Relaxed surfaces of La4FeIr5 (Pmna)

Miller indices refer to the conventional cell with roughly a = 5.8 Å, b = 9.9 Å, c = 7.6 Å. A slab's termination, or an adsorbate's site, needn't be the most stable one. Unless it was free, the lattice is the bulk crystal's, which may come from another functional.

A (110) slab (12 Fe, 60 Ir and 48 La atoms, net moment 0.4 μB), relaxed in r2SCAN with the first 48 atoms held:
120
Lattice="13.8241 0 0 5.5846 12.6632 0 0 0 30.574" pbc="T T F"
Ir 1.651 3.314 12.085
Ir 11.356 9.646 12.085
Fe 8.219 0.833 12.798
Ir 13.071 3.999 12.798
Fe 4.099 7.164 12.798
Ir 8.951 10.33 12.798
Ir 10.666 4.683 13.511
Ir 6.546 11.014 13.511
La 2.857 0.933 13.574
Ir 5.945 1.602 13.6
La 7.714 4.171 13.594
La 12.561 7.264 13.574
Ir 15.649 7.934 13.6
La 17.419 10.502 13.594
La 11.165 1.841 14.521
La 15.952 5.033 14.493
Ir 5.2 5.624 14.492
La 7.045 8.173 14.521
La 11.832 11.365 14.493
Ir 14.905 11.955 14.492
Ir 14.295 2.538 14.575
Ir 10.175 8.869 14.575
Ir 0.125 0.055 15.287
Fe 4.977 3.221 15.287
Ir 9.829 6.387 15.287
Fe 14.681 9.553 15.287
Ir 9.483 3.904 15.999
Ir 5.363 10.236 15.999
Ir 4.753 0.818 16.082
La 7.826 1.409 16.081
La 12.613 4.601 16.053
Ir 14.458 7.15 16.082
La 3.706 7.74 16.081
La 8.493 10.932 16.053
La 2.239 2.271 16.98
Ir 4.008 4.84 16.974
La 7.097 5.509 17
La 11.943 8.603 16.98
Ir 13.713 11.171 16.974
La 16.801 11.841 17
Ir 13.112 1.759 17.063
Ir 8.992 8.091 17.063
Ir 10.707 2.443 17.776
Fe 15.559 5.609 17.776
Ir 6.587 8.775 17.776
Fe 11.439 11.941 17.776
Ir 8.302 3.127 18.489
Ir 4.183 9.459 18.489
Fe 10.766 2.287 7.957
Ir 11.494 12.24 8.362
La 5.293 2.48 8.534
La 5.808 11.957 8.542
La 10.154 5.66 8.555
La 14.522 8.708 8.606
Ir 8.678 3.173 8.863
Ir 4.359 9.417 8.942
Ir 9.052 12.529 8.912
Ir 13.285 5.995 8.955
La 13.86 3.325 9.15
La 8.578 0.294 9.22
La 4.71 6.533 9.283
La 9.536 9.702 9.379
Ir 11.835 0.82 9.583
Ir 3.171 4.048 9.619
Ir 7.91 7.159 9.652
Ir 12.509 10.335 9.681
Ir 2.296 1.612 10.297
Fe 7.403 4.784 10.309
Fe 16.97 11.067 10.278
Ir 12.302 7.847 10.48
Ir 16.768 8.612 11.049
Ir 7.688 11.733 11.038
Ir 7.153 2.406 11.105
La 10.302 2.915 11.116
Ir 11.833 5.383 11.073
La 15.148 6.094 11.074
La 6.141 9.259 11.057
La 10.909 12.533 11.166
Ir 10.434 0.026 11.941
La 13.573 0.755 11.934
La 4.623 3.864 11.942
Ir 6.32 6.368 11.958
La 9.477 7.065 11.955
La 14.32 10.162 11.96
Ir 3.621 0.04 18.584
La 5.344 2.59 18.612
La 15.017 8.927 18.626
La 6.066 12.033 18.588
La 10.206 5.673 18.66
Ir 13.359 6.427 18.655
Ir 2.795 4.017 19.405
La 4.556 6.557 19.408
La 9.418 9.827 19.433
La 8.708 0.359 19.466
Ir 12.021 1.114 19.523
Ir 7.788 7.303 19.522
La 13.465 3.557 19.586
Ir 12.605 10.508 19.582
Ir 17.154 11.3 20.109
Fe 2.607 1.611 20.222
Ir 7.609 4.779 20.32
Fe 12.367 8.08 20.325
Ir 11.792 5.696 20.938
Ir 16.804 8.821 20.864
Ir 7.795 11.881 20.949
Ir 6.774 2.374 20.962
La 6.025 9.34 21.18
La 11.002 12.63 21.275
La 9.879 3.119 21.447
La 15.116 6.113 21.47
Ir 10.54 0.494 21.6
Ir 1.518 3.222 21.693
Ir 6.315 6.49 21.651
Ir 11.036 9.715 21.68
La 13.834 0.783 22.011
La 9.583 7.103 21.996
La 14.852 10.439 21.961
La 4.543 3.932 22.066
Ir 3.859 6.881 22.204
Fe 8.932 10.499 22.578

A (012) slab (12 Fe, 60 Ir and 48 La atoms, net moment 0.2 μB), relaxed in r2SCAN with the first 40 atoms held:
120
Lattice="11.452 0 0 -5.7069 21.5167 0 0 0 25.5327" pbc="T T F"
La 2.846 4.584 11.357
La 8.572 4.584 11.357
Ir 1.417 1.72 11.486
Ir 4.28 1.718 11.485
Ir 7.143 1.72 11.486
Ir 10.006 1.718 11.485
La -2.86 20.618 11.769
La 2.866 20.618 11.769
Fe 2.853 8.106 11.864
Fe 8.579 8.106 11.864
Fe 0 18.865 11.864
Fe 5.726 18.865 11.864
La -2.866 17.111 11.958
La 2.86 17.111 11.958
Ir -1.436 14.493 12.241
Ir 1.427 14.494 12.242
Ir 4.29 14.493 12.241
Ir 7.153 14.494 12.242
La -2.865 11.629 12.371
La 2.861 11.629 12.371
La -0.013 9.366 13.088
La 5.713 9.366 13.088
Ir -1.446 6.605 13.318
Ir 1.417 6.592 13.313
Ir 4.28 6.605 13.318
Ir 7.143 6.592 13.313
La -0.012 3.793 13.466
La 5.714 3.793 13.466
Ir 2.844 2.064 13.632
Ir 8.57 2.064 13.632
Ir -0.01 12.823 13.632
Ir 5.716 12.823 13.632
La -0.026 0.336 13.797
La 5.7 0.336 13.797
Ir -4.299 19.04 13.946
Ir 1.427 19.04 13.946
Ir -1.436 19.053 13.951
Ir 4.29 19.053 13.951
La -0.006 16.28 14.176
La 5.72 16.28 14.176
La 2.868 16.305 7.708
La -2.869 16.386 7.748
La -2.839 11.67 8.02
Ir -1.321 14.081 8.045
Ir 7.054 14.08 8.038
La 2.898 11.578 8.114
Ir 1.328 14.074 8.067
Ir 4.409 14.054 8.071
La 2.866 7.341 8.318
La 8.59 7.385 8.345
Fe 2.907 20 8.437
Fe 0.051 9.6 8.495
Fe 5.749 9.586 8.489
Fe -2.823 20.024 8.456
La 2.826 2.373 8.839
La 8.566 2.388 8.832
Ir 1.419 5.097 8.892
Ir 4.284 5.092 8.888
Ir 7.149 5.098 8.894
Ir 10.012 5.109 8.898
La 0.021 21.233 9.538
La 5.739 21.225 9.537
Ir -4.269 18.628 9.823
Ir -1.356 18.583 9.795
Ir 1.464 18.631 9.83
Ir 4.364 18.565 9.796
Ir -0.021 3.288 10.012
Ir 5.714 3.291 10.018
La -0.004 15.923 9.986
La 5.721 15.915 9.995
Ir 2.856 14.005 10.188
Ir -2.869 14.145 10.158
Ir -1.531 9.643 10.286
Ir 7.287 9.626 10.314
Ir 4.215 9.654 10.333
La -0.01 12.437 10.274
La 5.743 12.429 10.274
Ir 1.564 9.666 10.351
La -0.011 6.898 10.627
La 5.712 6.884 10.627
La -2.901 14.09 14.877
Ir 7.244 11.184 15.008
La 2.855 13.955 14.959
Ir -1.623 11.442 15.234
La 8.594 8.398 15.269
Ir 0.873 11.119 15.262
Fe 2.848 17.567 15.343
La 2.85 4.988 15.423
Fe 0.004 6.705 15.373
Fe 5.715 6.727 15.373
Fe -2.87 17.587 15.369
La 8.57 4.885 15.455
La 2.877 8.631 15.452
Ir 4.774 11.488 15.603
Ir 7.067 2.44 15.73
Ir 10.083 2.438 15.727
Ir 1.356 2.473 15.732
Ir 4.346 2.48 15.727
La -2.866 21.494 16.305
La 2.858 21.495 16.318
Ir 1.455 15.931 16.634
Ir 4.233 15.958 16.642
La -0.01 18.911 16.552
La 5.715 18.907 16.558
Ir 0.002 0.272 16.699
Ir 5.694 0.272 16.699
Ir -1.477 15.953 16.655
Ir 7.166 16.005 16.664
Ir 2.684 11.216 16.799
La -0.044 13.657 17.122
Ir 8.519 10.428 17.214
La 5.704 13.712 17.217
Ir -1.504 6.707 17.31
Ir 7.241 6.718 17.307
Ir 1.517 6.821 17.295
Ir 4.222 6.822 17.293
La -0.171 9.307 17.617
La 5.986 9.4 17.599
La 0.013 4.338 17.667
La 5.682 4.368 17.675

A (120) slab (12 Fe, 60 Ir and 48 La atoms), relaxed in r2SCAN:
120
Lattice="15.1079 0 0 -0.029 15.252 0 0 0 26.5333" pbc="T T F"
La 3.163 10.908 7.948
La 10.717 10.908 7.948
La 0.635 3.57 7.955
La 8.189 3.57 7.955
Ir 5.97 2.102 8.437
Ir 13.524 2.102 8.437
Ir 5.364 9.631 8.536
Ir 12.918 9.631 8.536
Fe 7.501 0.114 8.666
Fe 15.055 0.114 8.666
Ir 3.52 7.83 8.915
Ir 11.074 7.83 8.915
Ir 2.033 5.874 8.994
Ir 9.587 5.874 8.994
La 6.733 12.14 9.05
La 14.287 12.14 9.05
Ir 1.674 13.651 9.024
Ir 9.228 13.651 9.024
La 4.642 4.581 9.193
La 12.196 4.581 9.193
La 3.295 0.903 9.464
La 10.849 0.903 9.464
La 0.581 8.506 9.603
La 8.135 8.506 9.603
Ir 5.654 14.694 10.224
Ir 13.208 14.694 10.224
Ir 5.603 7.128 10.361
Ir 13.157 7.128 10.361
Fe 3.701 13.051 10.42
Fe 11.255 13.051 10.42
Ir 2.029 3.531 10.516
Ir 9.583 3.531 10.516
Ir 0.062 5.416 10.538
Ir 7.616 5.416 10.538
Ir 1.787 11.361 10.643
Ir 9.341 11.361 10.643
La 6.897 2.305 11.084
La 14.451 2.305 11.084
La 4.367 9.893 11.155
La 11.921 9.893 11.155
La 0.736 14.162 11.609
La 8.289 14.162 11.609
La 2.972 6.516 11.698
La 10.526 6.516 11.698
Ir 5.618 12.573 11.988
Ir 13.172 12.573 11.988
Ir 5.694 5.056 12.213
Ir 13.248 5.056 12.213
Ir 3.892 3.234 12.255
Ir 11.446 3.234 12.255
Fe 7.451 10.912 12.26
Fe 15.005 10.912 12.26
Ir 2 1.508 12.45
Ir 9.554 1.508 12.45
Ir 1.766 9.254 12.597
Ir 9.32 9.254 12.597
La 4.599 0.174 12.983
La 12.153 0.174 12.983
La 6.782 7.738 12.984
La 14.336 7.738 12.984
La 0.808 4.302 13.552
La 8.362 4.302 13.552
La 3 12.004 13.561
La 10.554 12.004 13.561
Ir 5.544 10.48 13.951
Ir 13.098 10.48 13.951
Ir 5.775 2.981 14.074
Ir 13.329 2.981 14.074
Ir 0.101 1.234 14.239
Ir 7.655 1.234 14.239
Fe 3.688 8.832 14.297
Fe 11.242 8.832 14.297
Ir 1.902 14.687 14.321
Ir 9.456 14.687 14.321
Ir 1.871 7.153 14.567
Ir 9.425 7.153 14.567
La 6.743 13.243 14.847
La 14.297 13.243 14.847
La 4.543 5.571 14.93
La 12.097 5.571 14.93
La 3.127 2.178 15.411
La 10.681 2.178 15.411
La 0.603 9.858 15.381
La 8.157 9.858 15.381
Ir 5.592 8.39 15.907
Ir 13.146 8.39 15.907
Ir 5.824 0.965 16.008
Ir 13.378 0.965 16.008
Ir 3.82 14.343 16.015
Ir 11.373 14.343 16.015
Fe 7.521 6.677 16.128
Fe 15.074 6.677 16.128
Ir 1.82 12.625 16.187
Ir 9.374 12.625 16.187
Ir 1.928 4.983 16.305
Ir 9.482 4.983 16.305
La 4.363 11.262 16.958
La 11.917 11.262 16.958
La 7.064 3.587 17.069
La 14.618 3.587 17.069
La 0.85 15.182 17.351
La 8.404 15.182 17.351
Ir 5.524 6.097 17.515
Ir 13.078 6.097 17.515
La 2.99 7.617 17.45
La 10.544 7.617 17.45
Ir 7.283 11.944 17.628
Ir 14.837 11.944 17.628
Ir 5.798 13.906 17.554
Ir 13.352 13.906 17.554
Fe 3.781 4.421 17.916
Fe 11.335 4.421 17.916
Ir 2.198 2.452 18.038
Ir 9.752 2.452 18.038
Ir 1.613 10.156 17.979
Ir 9.166 10.156 17.979
La 4.409 0.985 18.567
La 11.963 0.985 18.567
La 6.964 8.894 18.585
La 14.518 8.894 18.585

A (011) slab (8 Fe, 40 Ir and 32 La atoms, net moment 0.1 μB), relaxed in r2SCAN with the first 32 atoms held:
80
Lattice="11.452 0 0 -5.7069 12.5912 0 0 0 27.727" pbc="T T F"
Ir -1.427 4.301 11.706
Ir 1.436 4.302 11.707
Ir 4.299 4.301 11.706
Ir 7.162 4.302 11.707
La 0.013 9.461 12.335
La 5.739 9.461 12.335
La -2.861 7.087 12.387
La 2.865 7.087 12.387
Ir -4.28 12.175 12.89
Ir -1.417 12.186 12.898
Ir 1.446 12.175 12.89
Ir 4.309 12.186 12.898
La -0.007 2.324 13.537
La 5.719 2.324 13.537
Ir 2.863 4.03 13.863
Ir 8.589 4.03 13.863
Fe -2.853 10.325 13.863
Fe 2.873 10.325 13.863
La 0.007 5.735 14.19
La 5.733 5.735 14.19
Ir -1.427 8.476 14.837
Ir 1.436 8.465 14.829
Ir 4.299 8.476 14.837
Ir 7.162 8.465 14.829
La 2.861 0.972 15.34
La 8.587 0.972 15.34
La 0.006 11.19 15.392
La 5.732 11.19 15.392
Ir -1.436 3.757 16.02
Ir 1.427 3.759 16.021
Ir 4.29 3.757 16.02
Ir 7.153 3.759 16.021
Fe 2.876 2.124 7.841
La 0.313 10.454 8.137
Ir 2.889 9.569 8.221
La 5.503 10.514 8.153
Ir 1.424 0.402 8.937
Ir 4.284 0.484 8.949
Ir 7.233 0.443 9.027
Ir 9.917 0.465 9.024
La 8.619 6.07 9.24
La -0.041 2.871 9.275
La 5.791 2.887 9.258
La 2.882 5.683 9.309
Ir 1.442 8.187 9.995
Ir 4.316 8.183 9.994
Ir -1.382 8.31 10.015
Ir 7.144 8.309 10.022
La -2.841 10.845 10.405
La 2.884 10.939 10.619
Fe -0.017 0.037 10.893
Fe 5.726 0.036 10.898
Ir 0.014 6.279 10.869
Ir 5.735 6.281 10.874
La 2.86 1.734 11.237
La 8.589 1.786 11.298
La -2.863 6.369 16.413
La 2.855 6.28 16.58
Ir 5.736 1.751 16.834
Ir -0.051 1.76 16.868
Fe 0.012 8.042 16.854
Fe 5.737 8.043 16.855
La 2.887 9.797 16.921
La -2.867 9.832 17.221
Ir -4.298 12.377 17.697
Ir -1.449 12.392 17.701
Ir 1.437 12.382 17.786
Ir 4.276 12.37 17.795
La 2.8 2.427 18.351
La 5.825 5.278 18.45
La 8.552 2.069 18.502
La -0.138 5.276 18.488
Ir -1.504 7.697 18.717
Ir 7.249 7.681 18.724
Ir 1.505 7.881 18.817
Ir 4.262 7.907 18.813
Ir 2.754 10.527 19.412
La 5.639 10.313 19.523
La 0.022 10.352 19.551
Fe 2.807 6.103 19.791
